Relaxed structures from a DFT study of these cases:
- triethylaluminium adsorbed on a full inhibitor layer of aniline (bound by aniline → C6H6N* + ½ H2; 1.9 per nm²) on bare Ru(0001)
- the reaction AlEt3 → AlEt2* + Et* (AlEt3 = triethylaluminium) at a full inhibitor layer of aniline (bound by aniline → C6H6N* + ½ H2; 1.9 per nm²) on bare Ru(0001)
- the reaction [C6H5N]H* + AlEt3 → [C6H5N]AlEt2* + C2H6 (AlEt3 = triethylaluminium) at a full inhibitor layer of aniline (bound by aniline → C6H6N* + ½ H2; 1.9 per nm²) on bare Ru(0001)
- triethylaluminium adsorbed on a full inhibitor layer of aniline (bound by aniline → C6H6N* + ½ H2; 1.9 per nm²), less one molecule per cell, on bare Ru(0001)
- the reaction AlEt3 → AlEt2* + Et* (AlEt3 = triethylaluminium) at a full inhibitor layer of aniline (bound by aniline → C6H6N* + ½ H2; 1.9 per nm²), less one molecule per cell, on bare Ru(0001)

They can include metastable forms and reference structures, such as a clean host or a free molecule. Learned potentials proposed many of the starting structures, and made any amorphous part.

A slab (AlC24H33N3Ru100), relaxed in r2SCAN+rVV10 with the first 50 atoms held:
161
Lattice="13.485 0 0 -6.7425 11.6784 0 0 0 25" pbc="T T F"
Ru 0 1.557 6
Ru 2.697 1.557 6
Ru 5.394 1.557 6
Ru 8.091 1.557 6
Ru 10.788 1.557 6
Ru -1.349 3.893 6
Ru 1.348 3.893 6
Ru 4.045 3.893 6
Ru 6.742 3.893 6
Ru 9.439 3.893 6
Ru -2.697 6.229 6
Ru 0 6.229 6
Ru 2.697 6.229 6
Ru 5.394 6.229 6
Ru 8.091 6.229 6
Ru -4.046 8.564 6
Ru -1.349 8.564 6
Ru 1.348 8.564 6
Ru 4.045 8.564 6
Ru 6.742 8.564 6
Ru -5.394 10.9 6
Ru -2.697 10.9 6
Ru 0 10.9 6
Ru 2.697 10.9 6
Ru 5.394 10.9 6
Ru 1.348 0.779 8.126
Ru 4.045 0.779 8.126
Ru 6.742 0.779 8.126
Ru 9.439 0.779 8.126
Ru 12.136 0.779 8.126
Ru 0 3.114 8.126
Ru 2.697 3.114 8.126
Ru 5.394 3.114 8.126
Ru 8.091 3.114 8.126
Ru 10.788 3.114 8.126
Ru -1.349 5.45 8.126
Ru 1.348 5.45 8.126
Ru 4.045 5.45 8.126
Ru 6.742 5.45 8.126
Ru 9.439 5.45 8.126
Ru -2.697 7.786 8.126
Ru 0 7.786 8.126
Ru 2.697 7.786 8.126
Ru 5.394 7.786 8.126
Ru 8.091 7.786 8.126
Ru -4.046 10.121 8.126
Ru -1.349 10.121 8.126
Ru 1.348 10.121 8.126
Ru 4.045 10.121 8.126
Ru 6.742 10.121 8.126
Ru 2.699 1.56 10.241
Ru -1.35 3.892 10.225
Ru 1.351 3.9 10.248
Ru 4.056 3.887 10.248
Ru 5.398 6.227 10.223
Ru -1.344 8.556 10.239
Ru 1.354 8.562 10.249
Ru 4.042 8.568 10.244
Ru 6.749 8.563 10.243
Ru -2.694 10.912 10.23
Ru 0.004 10.912 10.249
Ru 5.4 1.547 10.276
Ru -0.001 1.553 10.259
Ru 8.1 1.556 10.267
Ru 10.803 1.555 10.262
Ru 6.745 3.88 10.255
Ru 9.438 3.896 10.252
Ru -2.706 6.23 10.26
Ru 0.008 6.215 10.266
Ru 2.7 6.229 10.261
Ru 8.083 6.232 10.274
Ru -4.043 8.564 10.259
Ru -5.384 10.904 10.253
Ru 2.704 10.911 10.254
Ru 5.401 10.902 10.257
Ru 12.168 0.724 12.309
Ru 1.361 0.778 12.29
Ru 9.46 0.759 12.316
Ru 0.036 3.09 12.32
Ru 2.711 3.119 12.272
Ru 5.411 3.109 12.302
Ru 8.093 3.102 12.29
Ru 10.775 3.107 12.334
Ru 4.054 5.436 12.322
Ru 6.77 5.417 12.332
Ru 9.443 5.45 12.3
Ru -1.363 5.496 12.331
Ru -2.691 7.786 12.284
Ru 0.034 7.806 12.274
Ru 2.672 7.83 12.3
Ru 5.382 7.839 12.314
Ru 8.105 7.796 12.347
Ru -4.037 10.118 12.338
Ru -1.32 10.086 12.293
Ru 1.389 10.077 12.268
Ru 4.045 10.155 12.288
Ru 6.733 10.162 12.281
Ru 4.031 0.828 12.386
Ru 6.794 0.781 12.373
Ru 1.366 5.464 12.359
C -1.223 2.568 14.415
C 0.016 3.293 14.45
C -2.5 4.67 14.432
C -0.011 4.746 14.443
C 5.468 4.942 14.429
C 4.289 7.094 14.399
C 6.774 7.061 14.432
C 5.534 7.805 14.447
C -2.905 9.583 14.418
C -1.542 10.072 14.439
C 2.993 0.217 14.465
N 6.739 0.285 14.543
H 9.546 0.611 14.474
C 4.329 0.737 14.519
C 10.995 3.238 14.474
C -1.286 5.433 14.484
N 1.178 5.407 14.494
C 6.733 5.615 14.471
C 4.234 5.66 14.466
N 7.95 7.748 14.481
C -4.01 10.475 14.493
H 0.594 11.131 14.46
C -1.308 11.49 14.451
H 12.283 1.513 14.694
H 5.458 3.888 14.704
H 10.058 5.168 14.725
H 3.387 7.648 14.671
H -3.071 8.55 14.72
H 2.185 0.872 14.784
H 1.019 6.382 14.751
H 8.693 7.105 14.761
H 10.145 2.722 14.898
H 0.894 2.835 14.893
H 7.578 5.1 14.91
H 3.334 5.192 14.852
H -1.304 6.439 14.893
H 5.571 8.81 14.853
H -0.776 9.442 14.883
H -4.954 10.104 14.873
H 4.518 1.714 14.95
H 3.879 10.154 15.036
H 7.949 3.205 15.095
H 2.16 9.878 15.248
C 9.5 0.29 15.557
C 3.005 10.469 15.63
H 10.344 0.816 16.019
Al 7.707 0.97 16.146
C 7.679 2.942 16.138
H 6.66 3.322 16.275
H 3.174 10.153 16.664
H 8.622 4.746 17.008
H 4.76 0.008 17.145
H 9.637 3.307 17.058
C 8.602 3.654 17.131
H 0.249 10.581 17.506
C 0.144 11.664 17.663
C 5.419 0.316 17.963
H 5.267 1.392 18.1
H 8.281 3.466 18.159
H 7.492 0.194 18.556
H -1.698 11.503 18.867

A slab (AlC24H33N3Ru100), relaxed in r2SCAN+rVV10 with the first 50 atoms held:
161
Lattice="13.485 0 0 -6.7425 11.6784 0 0 0 25" pbc="T T F"
Ru 0 1.557 6
Ru 2.697 1.557 6
Ru 5.394 1.557 6
Ru 8.091 1.557 6
Ru 10.788 1.557 6
Ru -1.349 3.893 6
Ru 1.348 3.893 6
Ru 4.045 3.893 6
Ru 6.742 3.893 6
Ru 9.439 3.893 6
Ru -2.697 6.229 6
Ru 0 6.229 6
Ru 2.697 6.229 6
Ru 5.394 6.229 6
Ru 8.091 6.229 6
Ru -4.046 8.564 6
Ru -1.349 8.564 6
Ru 1.348 8.564 6
Ru 4.045 8.564 6
Ru 6.742 8.564 6
Ru -5.394 10.9 6
Ru -2.697 10.9 6
Ru 0 10.9 6
Ru 2.697 10.9 6
Ru 5.394 10.9 6
Ru 1.348 0.779 8.126
Ru 4.045 0.779 8.126
Ru 6.742 0.779 8.126
Ru 9.439 0.779 8.126
Ru 12.136 0.779 8.126
Ru 0 3.114 8.126
Ru 2.697 3.114 8.126
Ru 5.394 3.114 8.126
Ru 8.091 3.114 8.126
Ru 10.788 3.114 8.126
Ru -1.349 5.45 8.126
Ru 1.348 5.45 8.126
Ru 4.045 5.45 8.126
Ru 6.742 5.45 8.126
Ru 9.439 5.45 8.126
Ru -2.697 7.786 8.126
Ru 0 7.786 8.126
Ru 2.697 7.786 8.126
Ru 5.394 7.786 8.126
Ru 8.091 7.786 8.126
Ru -4.046 10.121 8.126
Ru -1.349 10.121 8.126
Ru 1.348 10.121 8.126
Ru 4.045 10.121 8.126
Ru 6.742 10.121 8.126
Ru 2.698 1.559 10.241
Ru -1.35 3.891 10.226
Ru 1.349 3.899 10.249
Ru 4.056 3.887 10.248
Ru 5.397 6.227 10.223
Ru -1.345 8.556 10.24
Ru 1.353 8.562 10.249
Ru 4.042 8.568 10.246
Ru 6.749 8.562 10.243
Ru -2.695 10.912 10.23
Ru 0.004 10.911 10.25
Ru 5.4 1.547 10.276
Ru -0.002 1.553 10.26
Ru 8.099 1.555 10.266
Ru 10.802 1.554 10.261
Ru 6.744 3.88 10.255
Ru 9.438 3.895 10.253
Ru -2.707 6.229 10.26
Ru 0.007 6.215 10.265
Ru 2.7 6.229 10.261
Ru 8.082 6.231 10.274
Ru -4.044 8.564 10.259
Ru -5.385 10.903 10.253
Ru 2.704 10.91 10.254
Ru 5.4 10.901 10.257
Ru 12.167 0.724 12.308
Ru 1.36 0.778 12.291
Ru 9.459 0.759 12.315
Ru 0.034 3.09 12.32
Ru 2.712 3.119 12.273
Ru 5.411 3.109 12.302
Ru 8.093 3.102 12.29
Ru 10.776 3.107 12.33
Ru 4.052 5.436 12.32
Ru 6.768 5.416 12.333
Ru -1.365 5.494 12.329
Ru 9.441 5.45 12.3
Ru -2.692 7.786 12.284
Ru 0.032 7.806 12.274
Ru 2.67 7.83 12.299
Ru 5.382 7.837 12.313
Ru 8.104 7.795 12.348
Ru -4.037 10.118 12.338
Ru -1.321 10.086 12.294
Ru 1.388 10.077 12.268
Ru 4.045 10.154 12.288
Ru 6.732 10.162 12.281
Ru 4.031 0.828 12.384
Ru 6.793 0.781 12.372
Ru 1.365 5.466 12.359
C -1.206 2.561 14.42
C -2.498 4.655 14.43
C -0.007 4.747 14.443
C 5.47 4.935 14.432
C 4.286 7.084 14.396
C 6.773 7.056 14.431
C 5.531 7.798 14.445
C -2.911 9.587 14.418
C -1.548 10.077 14.44
C 2.987 0.221 14.466
N 6.735 0.289 14.542
H 9.547 0.627 14.479
C 4.323 0.742 14.517
C 11.007 3.223 14.474
C 0.027 3.295 14.451
C -1.287 5.426 14.48
N 1.177 5.415 14.494
C 4.234 5.649 14.465
C 6.733 5.611 14.473
N 7.948 7.745 14.48
C -4.016 10.48 14.494
H 0.588 11.134 14.459
C -1.313 11.495 14.451
H 12.305 1.507 14.701
H 5.462 3.882 14.708
H 10.058 5.146 14.723
H 1.014 6.39 14.748
H 3.383 7.636 14.67
H -3.077 8.555 14.724
H 2.179 0.877 14.783
H 3.336 5.181 14.85
H 8.691 7.105 14.762
H 4.512 1.719 14.949
H 10.161 2.702 14.899
H 0.912 2.843 14.886
H 7.58 5.097 14.91
H -1.313 6.431 14.892
H 5.565 8.801 14.855
H -0.782 9.448 14.886
H -4.96 10.109 14.873
H 3.856 10.15 14.98
H 7.964 3.202 15.097
H 2.14 9.879 15.217
C 9.497 0.283 15.555
C 2.993 10.46 15.596
H 10.345 0.795 16.027
Al 7.706 0.968 16.146
C 7.69 2.941 16.14
H 6.673 3.327 16.276
H 3.178 10.123 16.62
H 8.643 4.737 17.015
H 4.756 0.019 17.149
H 9.65 3.292 17.061
C 8.617 3.645 17.135
H 0.239 10.586 17.515
C 0.139 11.67 17.666
C 5.416 0.331 17.965
H 5.269 1.408 18.095
H 8.295 3.455 18.162
H 7.489 0.202 18.558
H -1.702 11.526 18.873

A slab (AlC24H33N3Ru100), relaxed in r2SCAN+rVV10 with the first 50 atoms held:
161
Lattice="13.485 0 0 -6.7425 11.6784 0 0 0 25" pbc="T T F"
Ru 0 1.557 6
Ru 2.697 1.557 6
Ru 5.394 1.557 6
Ru 8.091 1.557 6
Ru 10.788 1.557 6
Ru -1.349 3.893 6
Ru 1.348 3.893 6
Ru 4.045 3.893 6
Ru 6.742 3.893 6
Ru 9.439 3.893 6
Ru -2.697 6.229 6
Ru 0 6.229 6
Ru 2.697 6.229 6
Ru 5.394 6.229 6
Ru 8.091 6.229 6
Ru -4.046 8.564 6
Ru -1.349 8.564 6
Ru 1.348 8.564 6
Ru 4.045 8.564 6
Ru 6.742 8.564 6
Ru -5.394 10.9 6
Ru -2.697 10.9 6
Ru 0 10.9 6
Ru 2.697 10.9 6
Ru 5.394 10.9 6
Ru 1.348 0.779 8.126
Ru 4.045 0.779 8.126
Ru 6.742 0.779 8.126
Ru 9.439 0.779 8.126
Ru 12.136 0.779 8.126
Ru 0 3.114 8.126
Ru 2.697 3.114 8.126
Ru 5.394 3.114 8.126
Ru 8.091 3.114 8.126
Ru 10.788 3.114 8.126
Ru -1.349 5.45 8.126
Ru 1.348 5.45 8.126
Ru 4.045 5.45 8.126
Ru 6.742 5.45 8.126
Ru 9.439 5.45 8.126
Ru -2.697 7.786 8.126
Ru 0 7.786 8.126
Ru 2.697 7.786 8.126
Ru 5.394 7.786 8.126
Ru 8.091 7.786 8.126
Ru -4.046 10.121 8.126
Ru -1.349 10.121 8.126
Ru 1.348 10.121 8.126
Ru 4.045 10.121 8.126
Ru 6.742 10.121 8.126
Ru 0 1.565 10.244
Ru 2.694 1.558 10.245
Ru -1.345 3.89 10.238
Ru 1.349 3.901 10.247
Ru 4.055 3.883 10.249
Ru 9.437 3.893 10.248
Ru 5.399 6.224 10.215
Ru -1.35 8.554 10.236
Ru 1.349 8.563 10.245
Ru 4.035 8.561 10.247
Ru 6.747 8.559 10.249
Ru -5.383 10.907 10.246
Ru -2.698 10.91 10.225
Ru 0.003 10.906 10.244
Ru 2.695 10.908 10.233
Ru 5.398 10.917 10.237
Ru 5.394 1.547 10.277
Ru 8.098 1.556 10.276
Ru 10.802 1.56 10.25
Ru 6.741 3.876 10.252
Ru -2.709 6.227 10.263
Ru 0.001 6.213 10.26
Ru 2.697 6.232 10.259
Ru 8.084 6.227 10.276
Ru -4.046 8.56 10.26
Ru 12.133 0.698 12.332
Ru 1.367 0.785 12.283
Ru 9.414 0.797 12.309
Ru 2.708 3.119 12.271
Ru 5.413 3.111 12.307
Ru 8.106 3.076 12.32
Ru 10.797 3.107 12.35
Ru 4.045 5.431 12.316
Ru 6.766 5.405 12.332
Ru 9.441 5.443 12.297
Ru -1.368 5.503 12.334
Ru 1.365 5.493 12.347
Ru -2.705 7.781 12.287
Ru 0.021 7.812 12.267
Ru 2.664 7.827 12.295
Ru 5.379 7.81 12.284
Ru -4.045 10.11 12.338
Ru -1.328 10.087 12.281
Ru 1.386 10.084 12.27
Ru 6.755 10.139 12.267
Ru 4.051 10.161 12.301
Ru 4.02 0.828 12.381
Ru 6.786 0.756 12.383
Ru 0.038 3.084 12.364
Ru 8.088 7.787 12.353
H 4.2 10.436 14.189
C 4.95 11.31 14.164
C -2.382 4.682 14.426
C 5.524 4.812 14.41
C 4.195 6.867 14.376
C 6.682 7.021 14.42
C 5.39 7.672 14.411
C -2.927 9.563 14.4
C -1.578 10.073 14.421
C 2.938 0.191 14.456
N 6.672 0.243 14.546
C 4.263 0.739 14.521
C -0.924 2.699 14.509
C 11.232 3.253 14.482
C 0.232 3.515 14.494
C 0.091 4.957 14.454
C 4.239 5.443 14.461
C -1.235 5.539 14.482
C 6.733 5.58 14.464
N 1.225 5.693 14.492
N 7.825 7.77 14.487
H 6.723 10.053 14.52
C -4.036 10.445 14.49
C -1.373 11.501 14.459
H 0.483 11.062 14.606
H 11.098 0.367 14.706
H 5.59 3.759 14.688
H 10.139 5.114 14.704
H 0.997 6.677 14.653
H 3.261 7.358 14.656
H -3.082 8.528 14.703
H 2.12 0.838 14.771
Al 8.221 1.359 14.809
H 8.588 7.166 14.795
H -0.815 1.689 14.866
H 1.171 3.143 14.891
H 3.374 4.923 14.851
H 7.617 5.135 14.893
H -1.336 6.548 14.87
H 5.322 8.646 14.869
H -0.803 9.457 14.867
H -4.954 10.052 14.895
H 4.433 1.716 14.959
H 10.452 2.697 14.985
C 6.137 10.855 14.999
H -6.656 11.675 15.199
H 8.593 3.817 15.36
H 2.664 10.728 15.468
C 8.155 3.006 15.946
H 5.828 10.441 15.969
C 2.347 11.63 16
H 7.117 3.305 16.128
H 9.992 0.365 16.463
H 0.596 10.532 16.731
C 1.357 11.223 17.105
H 9.953 2.676 17.16
C 8.903 2.951 17.286
H 7.557 0.395 17.528
H 8.887 3.921 17.794
H 1.858 10.717 17.936
H 8.468 2.223 17.971

A slab (AlC24H33N3Ru100), relaxed in r2SCAN+rVV10 with the first 50 atoms held:
161
Lattice="13.485 0 0 -6.7425 11.6784 0 0 0 25" pbc="T T F"
Ru 0 1.557 6
Ru 2.697 1.557 6
Ru 5.394 1.557 6
Ru 8.091 1.557 6
Ru 10.788 1.557 6
Ru -1.349 3.893 6
Ru 1.348 3.893 6
Ru 4.045 3.893 6
Ru 6.742 3.893 6
Ru 9.439 3.893 6
Ru -2.697 6.229 6
Ru 0 6.229 6
Ru 2.697 6.229 6
Ru 5.394 6.229 6
Ru 8.091 6.229 6
Ru -4.046 8.564 6
Ru -1.349 8.564 6
Ru 1.348 8.564 6
Ru 4.045 8.564 6
Ru 6.742 8.564 6
Ru -5.394 10.9 6
Ru -2.697 10.9 6
Ru 0 10.9 6
Ru 2.697 10.9 6
Ru 5.394 10.9 6
Ru 1.348 0.779 8.126
Ru 4.045 0.779 8.126
Ru 6.742 0.779 8.126
Ru 9.439 0.779 8.126
Ru 12.136 0.779 8.126
Ru 0 3.114 8.126
Ru 2.697 3.114 8.126
Ru 5.394 3.114 8.126
Ru 8.091 3.114 8.126
Ru 10.788 3.114 8.126
Ru -1.349 5.45 8.126
Ru 1.348 5.45 8.126
Ru 4.045 5.45 8.126
Ru 6.742 5.45 8.126
Ru 9.439 5.45 8.126
Ru -2.697 7.786 8.126
Ru 0 7.786 8.126
Ru 2.697 7.786 8.126
Ru 5.394 7.786 8.126
Ru 8.091 7.786 8.126
Ru -4.046 10.121 8.126
Ru -1.349 10.121 8.126
Ru 1.348 10.121 8.126
Ru 4.045 10.121 8.126
Ru 6.742 10.121 8.126
Ru 2.696 1.557 10.246
Ru -1.348 3.894 10.235
Ru 4.053 3.891 10.244
Ru 6.748 3.873 10.24
Ru 9.442 3.887 10.235
Ru 5.395 6.224 10.216
Ru 6.755 8.548 10.241
Ru -1.347 8.554 10.235
Ru -5.371 10.909 10.235
Ru -2.694 10.907 10.225
Ru 0.006 10.898 10.24
Ru 5.396 10.923 10.225
Ru 5.394 1.549 10.267
Ru -0.011 1.557 10.262
Ru 8.103 1.558 10.284
Ru 10.8 1.558 10.276
Ru 1.346 3.899 10.25
Ru -2.704 6.232 10.255
Ru 0.004 6.216 10.256
Ru 2.699 6.231 10.256
Ru 8.085 6.231 10.272
Ru -4.047 8.562 10.258
Ru 1.352 8.563 10.253
Ru 4.043 8.564 10.253
Ru 2.701 10.91 10.266
Ru 6.75 10.138 12.238
Ru 6.759 0.744 12.343
Ru 1.382 0.8 12.285
Ru 0.032 3.11 12.321
Ru 2.707 3.118 12.269
Ru 5.418 3.113 12.301
Ru 8.094 3.108 12.308
Ru 10.79 3.13 12.346
Ru 4.048 5.434 12.311
Ru 6.776 5.4 12.322
Ru 9.45 5.437 12.29
Ru 1.371 5.468 12.342
Ru -2.702 7.798 12.277
Ru 0.034 7.811 12.271
Ru 2.664 7.818 12.299
Ru 5.39 7.799 12.294
Ru -4.036 10.109 12.34
Ru -1.326 10.086 12.29
Ru 1.382 10.066 12.274
Ru 4.053 10.132 12.284
Ru 12.187 0.682 12.376
Ru 4.028 0.831 12.369
Ru 9.432 0.78 12.397
Ru -1.379 5.524 12.354
Ru 8.094 7.787 12.357
H 6.463 10.122 14.027
C 5.681 10.983 14.093
H 4.733 10.385 14.244
H 10.365 0.466 14.282
C 2.911 0.212 14.433
C -0.04 3.425 14.448
C 5.52 4.802 14.392
C 0.041 4.875 14.443
C -2.442 5.009 14.407
C 4.241 6.885 14.399
C 6.737 6.969 14.431
C 5.458 7.651 14.426
C -2.939 9.595 14.423
C -1.587 10.112 14.435
N 6.645 0.323 14.538
C 4.236 0.766 14.505
C -1.335 2.81 14.463
C 10.95 3.572 14.475
N 1.268 5.451 14.488
C 4.253 5.46 14.461
C 6.757 5.524 14.46
C -1.173 5.661 14.49
N 7.879 7.716 14.501
C -4.058 10.468 14.49
C -1.389 11.542 14.454
Al 7.885 1.802 14.571
H 5.549 3.741 14.641
H 2.092 0.864 14.732
H 10.157 5.577 14.697
H 1.172 6.44 14.722
H 3.323 7.402 14.684
H -3.088 8.562 14.734
H 0.502 11.188 14.652
H 12.084 1.788 14.785
H 3.374 4.944 14.826
H 8.644 7.109 14.793
H 4.393 1.748 14.939
H 0.796 2.91 14.913
H 10.071 3.16 14.946
H 7.635 5.027 14.856
H -1.1 6.683 14.855
H 5.434 8.625 14.895
H -0.808 9.505 14.888
H -4.995 10.075 14.862
C 9.512 0.61 14.974
H 2.182 10.184 14.96
H 0.172 0.456 15.486
C 6.05 11.468 15.507
H 9.952 1.318 15.691
C 2.503 10.955 15.677
H 11.965 0.321 15.979
H 3.399 10.55 16.164
H 6.3 10.623 16.158
C 7.626 2.84 16.272
H 6.686 3.398 16.288
H 8.407 3.604 16.386
H 1.735 11.038 16.451
H 6.898 1.13 17.427
C 7.66 1.913 17.496
H 8.625 1.413 17.605
H 7.478 2.458 18.427

A slab (AlC24H33N3Ru100), relaxed in r2SCAN+rVV10 with the first 50 atoms held:
161
Lattice="13.485 0 0 -6.7425 11.6784 0 0 0 25" pbc="T T F"
Ru 0 1.557 6
Ru 2.697 1.557 6
Ru 5.394 1.557 6
Ru 8.091 1.557 6
Ru 10.788 1.557 6
Ru -1.349 3.893 6
Ru 1.348 3.893 6
Ru 4.045 3.893 6
Ru 6.742 3.893 6
Ru 9.439 3.893 6
Ru -2.697 6.229 6
Ru 0 6.229 6
Ru 2.697 6.229 6
Ru 5.394 6.229 6
Ru 8.091 6.229 6
Ru -4.046 8.564 6
Ru -1.349 8.564 6
Ru 1.348 8.564 6
Ru 4.045 8.564 6
Ru 6.742 8.564 6
Ru -5.394 10.9 6
Ru -2.697 10.9 6
Ru 0 10.9 6
Ru 2.697 10.9 6
Ru 5.394 10.9 6
Ru 1.348 0.779 8.126
Ru 4.045 0.779 8.126
Ru 6.742 0.779 8.126
Ru 9.439 0.779 8.126
Ru 12.136 0.779 8.126
Ru 0 3.114 8.126
Ru 2.697 3.114 8.126
Ru 5.394 3.114 8.126
Ru 8.091 3.114 8.126
Ru 10.788 3.114 8.126
Ru -1.349 5.45 8.126
Ru 1.348 5.45 8.126
Ru 4.045 5.45 8.126
Ru 6.742 5.45 8.126
Ru 9.439 5.45 8.126
Ru -2.697 7.786 8.126
Ru 0 7.786 8.126
Ru 2.697 7.786 8.126
Ru 5.394 7.786 8.126
Ru 8.091 7.786 8.126
Ru -4.046 10.121 8.126
Ru -1.349 10.121 8.126
Ru 1.348 10.121 8.126
Ru 4.045 10.121 8.126
Ru 6.742 10.121 8.126
Ru 2.689 1.564 10.234
Ru 8.097 1.556 10.248
Ru -1.348 3.891 10.23
Ru 1.35 3.903 10.243
Ru 6.745 3.882 10.249
Ru 9.437 3.901 10.241
Ru 5.397 6.228 10.223
Ru -1.346 8.556 10.24
Ru 4.04 8.567 10.244
Ru 6.746 8.563 10.248
Ru -2.696 10.901 10.221
Ru 5.409 1.545 10.273
Ru -0.003 1.555 10.251
Ru 10.797 1.561 10.259
Ru 4.055 3.892 10.253
Ru -2.705 6.23 10.261
Ru 0.006 6.217 10.266
Ru 2.699 6.234 10.261
Ru 8.083 6.233 10.276
Ru -4.043 8.562 10.266
Ru 1.352 8.57 10.26
Ru -5.389 10.902 10.254
Ru 0.004 10.914 10.263
Ru 2.701 10.912 10.258
Ru 5.399 10.901 10.256
Ru 12.153 0.729 12.305
Ru 1.351 0.769 12.293
Ru 4.02 0.827 12.31
Ru 9.451 0.762 12.294
Ru 0.042 3.071 12.34
Ru 2.706 3.123 12.268
Ru 5.413 3.111 12.296
Ru 8.118 3.091 12.277
Ru 4.049 5.437 12.322
Ru 6.775 5.402 12.34
Ru 9.443 5.446 12.291
Ru -1.355 5.484 12.323
Ru -2.68 7.775 12.295
Ru 0.028 7.806 12.277
Ru 2.668 7.843 12.302
Ru 5.385 7.824 12.311
Ru -4.055 10.12 12.326
Ru -1.322 10.092 12.315
Ru 1.393 10.105 12.298
Ru 4.041 10.16 12.293
Ru 6.717 10.154 12.283
Ru 6.785 0.801 12.41
Ru 10.779 3.112 12.356
Ru 1.366 5.481 12.359
Ru 8.102 7.789 12.354
C 2.839 0.024 14.406
C 5.338 0.026 14.378
N 6.514 0.726 14.449
C 4.079 0.752 14.434
C -0.936 2.478 14.424
C 0.05 4.76 14.449
C 5.546 4.811 14.437
C 4.286 6.92 14.405
C 6.775 6.976 14.441
C 5.508 7.681 14.441
C -2.691 9.568 14.426
C -1.423 10.253 14.441
C 11.215 3.023 14.485
C 0.215 3.319 14.468
C -2.426 4.439 14.477
C -1.287 5.323 14.478
N 1.177 5.519 14.497
C 4.283 5.489 14.472
C 6.783 5.53 14.488
N 7.928 7.701 14.491
C -3.932 10.275 14.486
H 1.927 0.558 14.688
H -0.816 1.431 14.699
H 5.571 3.752 14.705
H 0.932 6.488 14.708
H 3.364 7.436 14.68
H -2.701 8.515 14.716
H 10.102 4.848 14.795
H 8.699 7.089 14.762
H -4.813 9.756 14.847
H 4.105 1.751 14.861
H 10.435 2.403 14.903
H 1.158 2.949 14.859
H 3.396 4.997 14.855
H 7.662 5.042 14.893
H -1.398 6.313 14.911
H 5.502 8.677 14.868
H -0.553 9.767 14.872
H 8.612 3.13 15.287
H 5.28 10.924 15.302
H 9.732 0.187 15.361
H 2.889 10.144 15.656
Al 7.363 1.036 15.997
C 3.265 11.079 16.081
C 8.254 2.757 16.256
C 4.776 11.05 16.267
H 7.425 3.433 16.521
H 11.883 0.299 16.716
H 5.077 10.227 16.918
H 2.757 11.252 17.033
H -2.069 11.417 17.039
H 10.177 2.189 17.14
C 9.332 2.852 17.341
H 0.282 10.54 17.307
H 9.737 3.863 17.445
C 0.062 11.594 17.516
C 5.313 0.061 17.864
H 5.045 1.098 18.088
H 8.931 2.563 18.316
H 7.411 0.169 18.394
H -1.71 11.144 18.738
